Relaxed surfaces of RbTlCa6Nb16O32 (P1)

Miller indices refer to the conventional cell with roughly a = 24.8 Å, b = 5.9 Å, c = 5.1 Å, alpha = 90.0°, beta = 91.6°, gamma = 93.4°. A slab's termination, or an adsorbate's site, needn't be the most stable one. Unless it was free, the lattice is the bulk crystal's, which may come from another functional.

A (02-1) slab (30 Ca, 80 Nb, 160 O, 5 Rb and 5 Tl atoms), relaxed in r2SCAN with the first 113 atoms held:
280
Lattice="11.7774 0 0 -1.3397 24.7393 0 0 0 29.6479" pbc="T T F"
Ca 2.421 0.225 12.359
Nb 1.198 9.102 12.599
Nb 4.119 9.105 12.587
Nb 7.055 9.094 12.604
Nb 10.014 9.094 12.624
Rb 7.249 12.637 12.553
Ca 6.978 19.05 12.573
O 4.029 4.447 12.696
O 6.956 4.448 12.727
O 1.057 4.538 12.738
O 9.926 4.536 12.676
O 4.039 1.847 12.777
O 6.946 1.849 12.84
O 1.065 1.94 12.822
O 9.918 1.939 12.787
Nb -0.156 22.024 13.035
Nb 2.785 22.044 13.042
Nb 5.733 22.043 13.035
Nb 8.673 22.025 13.043
O 2.691 17.393 13.136
O 8.589 17.471 13.109
O -0.27 14.919 13.245
O 2.683 14.903 13.249
O 5.629 14.897 13.239
O 8.58 14.933 13.231
O 5.626 17.39 13.161
O -0.284 17.473 13.181
O -0.282 10.342 13.4
O 2.652 10.342 13.418
O 8.545 10.344 13.399
O 5.595 10.364 13.406
O -0.265 7.787 13.464
O 2.637 7.795 13.536
O 5.6 7.871 13.488
O 8.536 7.862 13.511
Nb 2.553 3.236 13.601
Nb 5.493 3.217 13.609
Nb 8.441 3.217 13.602
Nb 11.382 3.236 13.608
O 10.161 23.32 13.822
O 4.28 23.411 13.804
O 10.169 20.722 13.905
O 4.27 20.812 13.917
O 7.197 20.813 13.948
O 1.308 23.322 13.857
O 7.187 23.413 13.867
Tl 3.894 12.63 14.025
Nb 1.212 16.165 14.025
Nb 4.173 16.163 14.044
Nb 10.027 16.163 14.047
O 1.3 20.724 13.967
Ca 4.247 6.212 14.071
Nb 7.109 16.154 14.057
Ca 10.145 0.296 14.285
Ca 2.915 19.122 14.513
Ca 0.96 6.232 14.671
Ca 6.846 0.319 14.901
Nb -0.297 9.189 15.146
Nb 5.624 9.197 15.141
Nb 8.545 9.2 15.13
Rb -0.103 12.732 15.096
Ca -0.374 19.144 15.115
O 8.455 4.542 15.239
O 2.574 4.63 15.219
Nb 2.662 9.189 15.167
O 8.465 1.942 15.319
O 2.566 2.033 15.33
O 11.382 4.543 15.269
O 5.483 4.633 15.281
O 11.372 1.944 15.383
O 5.491 2.035 15.364
Nb 1.322 22.119 15.585
Nb 4.27 22.119 15.578
Nb 7.211 22.138 15.584
Nb 10.159 22.138 15.577
O 7.117 17.488 15.678
O 10.052 17.485 15.703
O 1.238 17.566 15.652
O 4.142 17.567 15.723
O 1.229 15.028 15.774
O 4.156 15.013 15.787
O 7.109 14.998 15.791
O 10.055 14.991 15.782
O 1.194 10.439 15.941
O 4.144 10.437 15.942
O 10.021 10.459 15.948
O 4.161 7.882 16.006
O 10.026 7.965 16.03
O 7.078 10.437 15.96
Nb 1.09 3.311 16.144
Nb 6.979 3.33 16.144
O 7.063 7.889 16.079
O 1.184 7.957 16.053
Nb 4.03 3.331 16.151
Nb 9.919 3.312 16.151
O 8.706 23.506 16.346
O 2.818 20.817 16.448
O 2.809 23.415 16.365
O 5.734 23.416 16.399
O -0.164 23.508 16.41
O 5.726 20.819 16.51
O -0.155 20.908 16.49
O 8.696 20.907 16.459
Ca 8.673 6.306 16.613
Tl 8.32 12.724 16.568
Nb -0.242 16.249 16.599
Nb 2.676 16.258 16.589
Nb 5.637 16.26 16.567
Nb 8.599 16.258 16.586
Ca 2.794 0.391 16.828
Ca 7.341 19.216 17.056
Ca 5.386 6.327 17.213
Ca 11.272 0.414 17.443
Nb -0.196 21.845 8.066
Nb 5.693 21.841 8.067
Nb 8.659 21.834 8.074
Nb 2.771 21.854 8.075
O 1.254 23.194 8.698
O 10.094 23.256 8.736
O 4.207 20.488 8.844
O 7.144 20.546 8.801
O 4.246 23.088 8.757
O 7.205 23.142 8.755
O 1.316 20.604 8.853
O 10.134 20.657 8.85
Ca 1.206 0.195 9.416
Ca 5.763 18.846 9.648
Ca 3.967 5.837 9.824
Ca 9.63 0.166 9.865
Rb 2.87 12.745 9.967
Nb -0.31 9.024 10.126
Nb 2.604 9.012 10.128
Nb 5.631 9.036 10.143
Nb 8.546 9.022 10.142
Ca 2.418 18.935 10.094
O 2.555 4.245 10.237
O 11.383 1.69 10.273
O 11.404 4.286 10.274
O 5.438 4.371 10.312
O 5.5 1.871 10.361
O 8.426 1.878 10.374
O 8.437 4.414 10.392
O 2.487 1.653 10.463
Nb 4.241 21.919 10.507
Nb 7.192 21.886 10.505
Nb 1.301 21.988 10.502
Nb 10.129 21.955 10.506
O 4.144 17.452 10.61
O 4.105 10.28 10.703
O 10.047 17.238 10.712
O 1.213 17.281 10.726
O 1.182 7.733 10.823
O 1.176 10.296 10.768
O 7.075 10.286 10.808
O 10.006 10.269 10.809
O 1.212 14.79 10.84
O 4.144 14.918 10.759
O 7.07 14.941 10.813
O 7.021 17.456 10.796
O 9.988 7.687 10.901
O 4.125 7.777 10.905
O 7.05 7.756 10.851
O 10.039 14.8 10.866
Nb 9.892 3.134 11.045
Nb 6.961 3.162 11.041
Nb 1.06 3.073 11.059
Nb 4.028 3.055 11.06
O 5.742 23.193 11.269
O 8.641 23.205 11.301
O -0.166 23.325 11.263
O 2.768 23.308 11.33
Nb 8.588 16.042 11.436
O 5.725 20.615 11.365
O 8.659 20.637 11.43
O -0.153 20.743 11.365
O 2.752 20.74 11.397
Tl -0.524 12.774 11.537
Nb -0.24 16.048 11.459
Nb 2.67 16.056 11.489
Nb 5.588 16.072 11.461
Ca -0.217 6.047 11.555
Ca 5.745 0.216 11.711
Ca 8.237 6.086 11.917
Ca 10.275 18.997 11.945
Nb 1.19 9.273 17.638
Nb 4.115 9.281 17.699
Nb 7.094 9.277 17.709
Nb 10.052 9.276 17.696
Rb 4.259 12.825 17.699
Ca 4.054 19.27 17.682
O 1.118 2.04 17.846
O 1.128 4.618 17.842
O 4.045 4.602 17.842
O 6.993 4.709 17.78
O 9.911 4.72 17.835
O 4.037 2.016 17.912
O 7.011 2.125 17.864
O 9.912 2.143 17.899
Nb 5.748 22.197 18.132
Nb 8.707 22.18 18.12
Nb -0.143 22.255 18.129
Nb 2.818 22.273 18.117
O -0.217 17.597 18.228
O 5.665 17.671 18.196
O 2.69 17.588 18.257
O 8.584 17.694 18.27
O -0.255 15.117 18.369
O 2.723 15.102 18.36
O 5.661 15.14 18.357
O 8.586 15.141 18.376
O 2.613 10.522 18.534
O 5.612 10.538 18.453
O 8.579 10.51 18.512
O 8.583 7.974 18.555
O 2.651 8.091 18.607
O 5.595 8.055 18.619
O -0.231 10.474 18.56
Nb 2.576 3.354 18.681
Nb 5.525 3.362 18.691
Nb 8.458 3.427 18.675
Nb 11.414 3.415 18.689
O -0.269 7.995 18.65
O 1.373 23.674 18.709
O 7.262 20.831 18.821
O 10.15 23.45 18.811
O 1.343 21.111 18.95
O 4.262 21.069 18.914
O 7.23 23.407 18.858
O 4.276 23.643 18.882
O 10.17 20.876 18.99
Nb 1.245 16.341 19.118
Nb 4.188 16.369 19.13
Nb 7.111 16.399 19.122
Nb 10.075 16.394 19.109
Ca 7.356 0.415 19.278
Ca 1.41 6.447 19.446
Tl 1.029 12.653 19.532
Ca 0.146 19.387 19.503
Ca 9.834 6.439 19.727
Ca 4.01 0.388 19.756
Ca 8.565 19.44 19.951
Nb 5.628 9.487 20.212
Rb 8.769 12.925 20.216
O 5.523 4.676 20.336
Nb 2.733 9.435 20.331
Nb 8.526 9.414 20.286
O 5.567 1.998 20.435
O 2.599 2.078 20.448
O 8.47 2.114 20.387
O 11.409 2.174 20.385
O 2.596 4.669 20.42
O 11.438 4.768 20.385
Nb -0.352 9.42 20.358
O 8.457 4.704 20.459
O 4.186 17.721 20.843
O 1.224 17.778 20.799
O 7.172 17.816 20.836
O 10.11 17.886 20.792
O 1.237 8.17 20.887
O 1.203 10.611 20.89
O 4.158 10.731 20.946
O 7.063 10.73 20.918
O 7.044 8.203 21.003
O 9.994 8.161 21.022
O 10.029 10.622 20.952
O 1.23 15.27 21.02
O 7.157 15.277 20.995
O 10.076 15.288 20.967
Nb 1.113 3.387 21.12
Nb 7.009 3.386 21.144
Nb 9.947 3.391 21.122
O 4.189 8.228 21.05
O 4.206 15.256 21.059
Nb 4.056 3.395 21.154
Ca 5.616 6.648 21.357
Nb 2.714 16.54 21.559
Nb -0.246 16.557 21.579
Nb 5.684 16.557 21.567
Nb 8.628 16.568 21.601
Tl 5.45 12.361 22.057

A (-221) slab (30 Ca, 80 Nb, 160 O, 5 Rb and 5 Tl atoms), relaxed in r2SCAN with the first 112 atoms held:
280
Lattice="11.7764 0 0 2.8028 24.9641 0 0 0 28.7757" pbc="T T F"
O 1.14 4.276 12.049
O 4.109 4.193 12.108
O 7.035 4.189 12.078
O 10.007 4.284 12.111
O 2.518 10.146 12.167
O 5.465 10.128 12.179
O 8.406 10.126 12.183
O 11.34 10.123 12.166
Nb 3.973 15.98 12.212
Nb 6.927 15.986 12.238
Nb 9.846 15.984 12.243
Nb 12.783 15.973 12.231
Ca 11.447 24.918 12.172
O 7.026 1.611 12.422
O 1.147 1.703 12.424
Ca 2.261 18.974 12.394
O 4.118 1.62 12.486
O 9.999 1.708 12.458
O 11.327 7.594 12.496
O 2.525 7.677 12.524
O 5.453 7.665 12.506
O 8.425 7.6 12.568
Tl 10.116 12.465 12.569
Ca 5.553 19.057 12.989
Nb 2.624 3.058 13.104
Nb 5.572 3.059 13.111
Nb 8.512 3.077 13.102
Nb 11.46 3.078 13.109
Nb 6.795 22.082 13.143
Nb 12.683 22.063 13.146
Nb 3.855 22.064 13.153
Nb 9.743 22.083 13.15
Ca 6.815 6.083 13.267
Rb 2.348 12.679 13.645
O 3.941 17.541 13.687
O 6.911 17.47 13.748
O 9.838 17.464 13.729
O 12.815 17.552 13.757
O 11.22 23.438 13.831
O 14.144 23.433 13.797
O 5.341 23.53 13.832
O 8.248 23.521 13.769
Ca 10.106 6.168 13.859
Nb 2.516 9.153 14.012
Nb 5.436 9.153 14.014
Nb 8.393 9.165 14.04
Nb 11.359 9.167 14.025
Ca 0.92 0.222 14.082
O 3.961 15.015 14.07
O 6.898 15 14.078
O 9.849 14.995 14.085
O 12.795 15.032 14.089
O 2.359 20.857 14.144
O 8.258 20.947 14.146
O 11.227 20.865 14.206
O 5.332 20.951 14.177
O 2.609 4.543 14.597
O 11.459 4.547 14.628
O 5.581 4.637 14.63
O 8.49 4.629 14.568
Ca 4.218 0.308 14.692
O 3.98 10.479 14.703
O 6.914 10.476 14.686
O 9.868 10.5 14.687
O 12.816 10.481 14.699
Nb 11.324 16.333 14.732
Nb 2.501 16.339 14.757
Nb 5.421 16.337 14.763
Nb 8.358 16.326 14.751
O 2.6 1.964 14.942
O 8.498 2.057 14.944
Ca 9.612 19.327 14.914
O 11.469 1.973 15.005
O 5.573 2.061 14.978
O 6.901 7.948 15.016
O 1.027 8.018 15.026
O 9.875 8.03 15.043
O 3.999 7.953 15.088
Tl 5.691 12.819 15.089
Ca 12.903 19.41 15.509
Nb 1.146 3.412 15.631
Nb 4.086 3.43 15.621
Nb 7.034 3.431 15.628
Nb 9.974 3.411 15.624
Nb 5.317 22.437 15.67
Nb 8.257 22.417 15.666
Nb 11.206 22.418 15.673
Nb 14.146 22.436 15.663
Ca 2.39 6.436 15.786
Rb 9.699 13.032 16.164
O 5.412 17.817 16.248
O 11.291 17.894 16.207
O 2.485 17.824 16.268
O 8.389 17.905 16.277
O 9.718 23.786 16.316
O 3.823 23.874 16.288
Ca 5.68 6.521 16.379
O 6.794 23.791 16.35
O 12.692 23.883 16.352
Nb 6.933 9.52 16.545
Nb 9.867 9.507 16.531
Nb 12.786 9.506 16.534
Ca 8.271 0.576 16.602
Nb 3.967 9.519 16.56
O 5.423 15.348 16.605
O 2.472 15.353 16.598
O 8.37 15.386 16.609
O 11.311 15.368 16.589
O 6.802 21.219 16.725
O 9.71 21.21 16.664
O 3.832 21.301 16.666
O 12.682 21.305 16.696
Ca 2.502 18.259 8.223
Nb 3.888 21.493 8.183
Nb 6.823 21.496 8.207
Nb 9.765 21.5 8.209
Nb 12.705 21.483 8.175
Rb 11.146 12.152 8.441
O 11.252 22.867 8.741
O 14.217 22.941 8.743
O 3.932 16.772 8.812
O 6.893 16.76 8.817
O 12.843 16.767 8.803
O 5.344 22.836 8.806
O 8.284 22.782 8.816
O 9.886 16.802 8.901
O 5.335 20.258 8.998
O 11.247 20.299 9.037
Ca 7.105 5.29 9.075
Nb 2.509 8.48 9.067
Nb 5.426 8.506 9.076
Nb 8.462 8.516 9.07
Nb 11.369 8.467 9.057
O 3.965 14.306 9.142
O 12.806 14.287 9.128
O 6.912 14.353 9.132
O 9.874 14.353 9.142
O 8.315 20.205 9.081
O 2.399 20.294 9.118
Ca 12.661 24.634 9.244
O 6.949 9.793 9.532
O 3.983 9.817 9.579
O 9.913 9.82 9.597
O 12.81 9.805 9.573
Nb 5.412 15.587 9.626
Nb 8.38 15.579 9.599
Nb 11.368 15.606 9.647
O 8.509 3.752 9.655
O 11.436 3.801 9.687
O 5.629 3.885 9.715
Nb 2.492 15.581 9.701
Ca 4.212 24.642 9.725
O 2.63 3.939 9.792
O 4.009 7.314 9.917
O 6.942 7.334 9.938
O 9.863 7.273 9.88
Ca 6.717 18.603 9.91
O 11.452 1.229 9.952
O 2.637 1.419 10.024
O 5.564 1.403 10.013
O 1.076 7.232 9.97
Tl 2.725 12.357 10.042
O 8.571 1.204 10.143
Ca 10.077 18.631 10.203
Nb 7.036 2.647 10.592
Nb 1.173 2.733 10.569
Nb 10.003 2.672 10.592
Nb 4.104 2.753 10.559
Nb 5.333 21.709 10.646
Nb 8.29 21.721 10.63
Nb 11.228 21.785 10.632
Nb 14.176 21.769 10.621
Ca 11.277 5.676 10.786
Rb 6.757 12.315 10.889
Ca 2.836 5.75 11.142
O 8.378 17.155 11.145
O 2.483 17.102 11.197
O 11.331 17.092 11.215
O 5.469 17.198 11.241
O 3.885 23.083 11.316
O 6.786 23.061 11.285
O 9.767 23.173 11.328
O 12.691 23.188 11.258
Nb 1.049 8.816 11.527
Nb 3.997 8.84 11.529
Nb 6.938 8.806 11.505
Nb 9.863 8.805 11.525
O 5.458 14.704 11.515
O 8.384 14.686 11.492
O 11.308 14.661 11.535
Ca 8.128 24.85 11.522
O 2.499 14.635 11.568
O 6.787 20.51 11.613
O 9.781 20.612 11.595
O 12.696 20.627 11.593
O 3.868 20.526 11.666
O 4.073 4.97 17.107
O 7.021 4.867 17.18
O 9.936 4.884 17.178
O 1.154 4.986 17.162
O 8.403 10.819 17.235
O 5.442 10.862 17.201
Nb 3.938 16.655 17.243
Nb 6.891 16.687 17.242
Nb 9.848 16.684 17.248
Ca 11.59 0.644 17.254
O 2.469 10.801 17.259
O 11.34 10.809 17.281
Nb 12.777 16.662 17.265
O 9.951 2.322 17.447
O 7.027 2.306 17.516
O 1.155 2.435 17.49
O 4.056 2.411 17.458
O 2.467 8.306 17.536
O 11.347 8.334 17.632
O 5.454 8.399 17.581
O 8.382 8.382 17.552
Ca 5.107 19.745 17.633
Tl 12.963 13.04 17.996
Ca 8.452 19.809 18.005
Nb 8.49 3.711 18.142
Nb 2.608 3.788 18.129
Nb 11.429 3.776 18.143
Nb 5.541 3.725 18.152
Nb 3.837 22.741 18.215
Nb 6.768 22.76 18.205
Nb 9.713 22.822 18.181
Nb 12.682 22.847 18.182
Ca 9.649 6.859 18.571
O 11.146 24.29 18.632
Rb 5.296 13.345 18.653
O 6.872 18.253 18.815
O 5.304 24.074 18.75
O 14.154 24.09 18.761
O 8.265 24.265 18.822
Ca 1.23 6.905 18.875
O 12.762 18.127 18.864
O 3.923 18.181 18.855
O 9.842 18.189 18.917
O 5.31 21.555 18.983
Ca 3.728 0.852 19.05
Nb 5.449 9.945 19.068
Nb 8.352 9.867 19.1
O 9.801 15.642 19.138
O 14.088 21.607 19.057
O 8.282 21.693 19.087
O 11.206 21.739 19.115
Nb 2.557 9.924 19.152
Nb 11.318 9.909 19.166
O 3.962 15.675 19.187
O 6.874 15.676 19.159
O 12.781 15.681 19.29
Ca 7.056 0.861 19.531
O 3.965 11.183 19.637
O 6.957 11.23 19.645
O 12.799 11.176 19.611
O 5.543 5.199 19.654
O 8.47 5.199 19.737
O 11.404 5.295 19.692
O 9.829 11.176 19.656
Nb 11.237 16.922 19.7
Nb 2.524 16.97 19.697
Nb 5.431 17.017 19.707
Nb 8.337 16.973 19.715
Ca 12.609 20.194 19.674
O 2.607 5.241 19.776
O 4.014 8.723 19.948
O 9.836 8.702 19.887
O 5.501 2.553 20.03
O 8.467 2.628 20.033
O 2.597 2.66 19.968
O 11.434 2.716 19.958
O 6.873 8.742 19.958
O 1.043 8.767 19.951
Ca 5.448 7.242 20.523
Nb 1.118 4.002 20.567
Nb 4.054 4.002 20.59
Nb 7.013 4.011 20.598
Nb 9.954 3.997 20.564
Tl 8.572 12.951 20.566

A (1-21) slab (30 Ca, 80 Nb, 160 O, 5 Rb and 5 Tl atoms), relaxed in r2SCAN with the first 112 atoms held:
280
Lattice="11.7774 0 0 -5.7657 24.7754 0 0 0 29.3787" pbc="T T F"
O -0.265 7.014 12.364
O 2.637 7.014 12.437
O 5.6 7.095 12.396
O 8.536 7.083 12.419
Ca 4.379 24.254 12.413
O -0.282 9.562 12.563
O 2.652 9.56 12.581
O 5.595 9.584 12.571
O 8.545 9.564 12.562
Ca 6.978 18.309 12.634
Ca 4.247 5.384 12.806
O -3.197 14.146 12.866
O -0.27 14.13 12.878
O 2.683 14.114 12.88
O 5.629 14.109 12.87
O 2.691 16.603 13.024
O 5.626 16.597 13.048
O -3.188 16.683 13.005
Ca 1.081 24.214 13.027
O -0.284 16.677 13.077
Ca 0.96 5.343 13.405
Tl 3.894 11.773 13.42
Nb -3.104 21.22 13.406
Nb -0.156 21.22 13.399
Nb 2.785 21.239 13.407
Nb 5.733 21.239 13.4
O 8.465 1.009 13.61
O 2.566 1.099 13.63
O 11.372 1.005 13.673
O 5.491 1.097 13.664
O -0.395 3.602 13.827
O 8.455 3.604 13.797
O 2.574 3.694 13.786
O 5.483 3.69 13.848
Nb -1.75 15.286 13.803
Nb 1.212 15.29 13.782
Nb 4.173 15.286 13.8
Nb 7.109 15.276 13.813
O -1.608 19.835 14.131
Nb -0.297 8.236 14.182
Nb 2.662 8.234 14.202
Nb 5.624 8.244 14.177
Nb 8.545 8.248 14.166
O 1.3 19.831 14.193
O -4.581 19.922 14.182
O 4.27 19.924 14.151
O -1.617 22.428 14.315
O 1.308 22.426 14.349
O 4.28 22.52 14.305
O -4.59 22.516 14.369
Rb -0.103 11.765 14.495
Nb 1.09 2.287 14.571
Nb 4.03 2.306 14.58
Nb 6.979 2.306 14.572
Nb 9.919 2.287 14.578
Ca 2.915 18.181 14.571
O 4.161 6.848 14.903
O 10.026 6.928 14.935
O 7.063 6.847 14.975
O 1.184 6.917 14.957
Ca -2.972 24.087 14.951
O -1.757 9.417 15.11
O 1.194 9.397 15.101
O 4.144 9.395 15.102
O 7.078 9.393 15.119
Ca -0.374 18.142 15.172
Ca 8.673 5.218 15.345
O -1.722 13.942 15.409
O 7.109 13.948 15.419
O 1.229 13.979 15.405
O 4.156 13.964 15.417
O 1.238 16.516 15.544
O -1.725 16.431 15.587
O 7.117 16.436 15.562
O 4.142 16.511 15.615
Ca 5.507 24.047 15.566
Ca 5.386 5.177 15.944
Nb -4.567 21.072 15.946
Nb -1.618 21.072 15.939
Nb 1.322 21.053 15.945
Nb 4.27 21.053 15.938
Tl 8.32 11.607 15.958
O 1.113 0.843 16.148
O 4.021 0.838 16.212
O 6.992 0.933 16.168
O 9.917 0.93 16.203
O 1.104 3.437 16.335
O 7 3.527 16.325
Nb -3.178 15.119 16.339
Nb 2.676 15.119 16.342
Nb 5.637 15.123 16.321
O 4.031 3.435 16.366
O 9.909 3.524 16.386
Nb -0.242 15.109 16.351
Nb -1.728 8.077 16.716
Nb 1.193 8.082 16.705
Nb 4.129 8.069 16.72
Nb 7.088 8.067 16.74
O 2.818 19.669 16.669
O 5.726 19.665 16.731
O -3.082 19.757 16.69
O -0.155 19.755 16.721
O -3.072 22.354 16.844
O -0.164 22.35 16.908
O 2.809 22.262 16.853
O 5.734 22.26 16.888
Rb 4.323 11.599 17.034
Nb -0.373 2.139 17.111
Nb 2.567 2.12 17.117
Nb 5.516 2.12 17.11
Nb 8.456 2.139 17.118
Ca 7.341 18.014 17.11
Ca 4.135 24.676 8.215
Nb -3.127 21.425 8.436
Nb -0.184 21.428 8.433
Nb 2.754 21.435 8.409
Nb 5.708 21.443 8.4
Ca 4.022 5.444 8.529
O 5.514 1.395 8.694
O 11.339 1.421 8.704
O 8.474 1.453 8.691
O 2.513 1.332 8.781
O 2.587 3.865 8.838
O -0.375 3.924 8.861
O 5.452 3.89 8.856
O 8.402 3.976 8.961
O 4.201 20.033 9.077
O -4.615 20.104 9.069
O 1.297 20.142 9.133
O -1.646 20.192 9.137
O 1.306 22.727 9.128
Nb -0.307 8.585 9.184
Nb 2.604 8.569 9.191
Nb 5.632 8.59 9.203
Nb 8.547 8.575 9.195
O -4.61 22.686 9.172
O -1.679 22.782 9.21
O 4.241 22.709 9.251
Rb 2.863 12.3 9.365
Nb 4.016 2.531 9.482
Nb 1.074 2.606 9.464
Nb 6.964 2.626 9.467
Nb 9.905 2.696 9.492
Ca 5.762 18.366 9.7
O 1.181 7.237 9.758
O 7.049 7.249 9.782
O 9.988 7.179 9.818
O 4.128 7.26 9.833
O 4.108 9.776 9.88
Ca -0.077 24.406 9.921
O -1.774 9.755 9.979
O 1.178 9.787 9.951
O 7.079 9.769 9.975
Ca 2.443 18.415 10.188
Ca -3.466 24.406 10.237
Ca -0.207 5.502 10.337
O 4.149 14.356 10.416
O 7.075 14.414 10.433
O -1.741 14.248 10.504
O 1.21 14.225 10.479
O 4.154 16.889 10.525
O -1.726 16.689 10.598
O 1.219 16.71 10.606
Ca 8.214 5.467 10.665
O 7.03 16.902 10.712
Nb -4.591 21.324 10.872
Nb 4.24 21.346 10.86
Nb -1.651 21.385 10.867
Nb 1.306 21.402 10.881
Tl -0.511 12.17 10.965
O 4.021 1.149 11.102
O 6.953 1.159 11.149
O 1.055 1.283 11.124
O 9.92 1.287 11.096
Nb -3.194 15.437 11.195
Nb -0.239 15.427 11.215
Nb 2.675 15.418 11.25
Nb 5.591 15.455 11.229
O 4.031 3.728 11.253
O 6.941 3.724 11.28
O 1.07 3.842 11.319
O 9.914 3.86 11.28
Nb 4.124 8.421 11.642
O 5.724 19.981 11.603
O -0.152 20.101 11.623
Nb -1.766 8.402 11.668
Nb 1.194 8.414 11.669
Nb 7.064 8.415 11.671
Rb 7.26 11.993 11.713
O -3.128 19.997 11.671
O 2.756 20.091 11.653
O -3.143 22.569 11.747
O 5.724 22.561 11.743
O -0.149 22.676 11.756
O 2.768 22.669 11.811
Nb 5.49 2.432 12.04
Nb -0.395 2.476 12.045
Nb 2.55 2.457 12.034
Nb 8.437 2.452 12.036
Ca -1.509 18.317 12.002
O 8.579 6.696 17.447
O -0.279 6.71 17.543
O 2.664 6.801 17.514
O 5.6 6.761 17.522
O 5.615 9.248 17.607
O -0.241 9.191 17.713
O 2.629 9.233 17.691
O 8.575 9.218 17.662
Ca 4.036 17.996 17.722
Ca 1.52 23.861 17.704
O -3.189 13.818 18.001
O -0.235 13.79 18
O 2.727 13.775 17.992
O 5.641 13.821 18.001
Ca 1.383 5.102 18.126
O -0.202 16.268 18.12
O 5.662 16.363 18.09
Ca -1.803 23.821 18.076
O 2.666 16.276 18.155
O -3.192 16.364 18.156
Ca 9.837 5.068 18.432
Nb -3.074 20.85 18.481
Nb 5.736 20.825 18.483
Nb -0.128 20.907 18.499
Nb 2.807 20.931 18.505
O 11.412 0.743 18.675
O 2.547 0.712 18.819
O 5.543 0.668 18.752
O 8.496 0.729 18.764
O 5.522 3.301 18.844
O 2.609 3.313 18.935
O -0.348 3.368 18.928
Tl 1.069 11.194 18.915
Nb 1.263 14.922 18.853
Nb -1.71 14.987 18.854
Nb 4.183 14.977 18.881
Nb 7.099 14.996 18.875
O 8.439 3.309 18.982
O -4.503 19.427 19.037
O 1.339 19.646 19.139
O 4.264 19.622 19.139
O -1.613 19.458 19.223
O 1.329 22.17 19.185
Nb 5.626 8.027 19.255
Nb 8.528 7.951 19.321
O -4.566 21.999 19.328
O -1.64 22.037 19.302
O 4.329 22.12 19.264
Nb -0.343 7.937 19.387
Nb 2.725 7.946 19.361
Nb 1.124 1.982 19.572
Nb 4.034 1.989 19.577
Nb 7.011 1.962 19.569
Nb 9.926 1.951 19.573
Rb 8.763 11.434 19.589
Ca 0.144 17.914 19.591
O 1.232 6.63 19.787
Ca 5.806 23.591 19.762
O 9.99 6.629 19.918
O 7.045 6.681 19.921
O 4.194 6.692 19.962
Ca -3.213 17.945 20.023
Ca 5.622 5.099 20.148
O -1.752 9.078 20.098
O 1.205 9.059 20.062
O 4.159 9.186 20.101
O 7.059 9.197 20.082
O -1.707 13.686 20.57
O 7.122 13.679 20.613
O 1.196 16.149 20.71
O 4.201 16.116 20.659
O 7.175 16.245 20.701
O -1.666 16.297 20.655
O 1.319 13.669 20.942
Tl 5.456 10.703 21.34
Nb -0.299 14.866 21.303
Nb -3.153 14.921 21.362
Nb 2.818 14.86 21.357
Nb 5.72 14.877 21.373
O 4.266 14.278 22.52
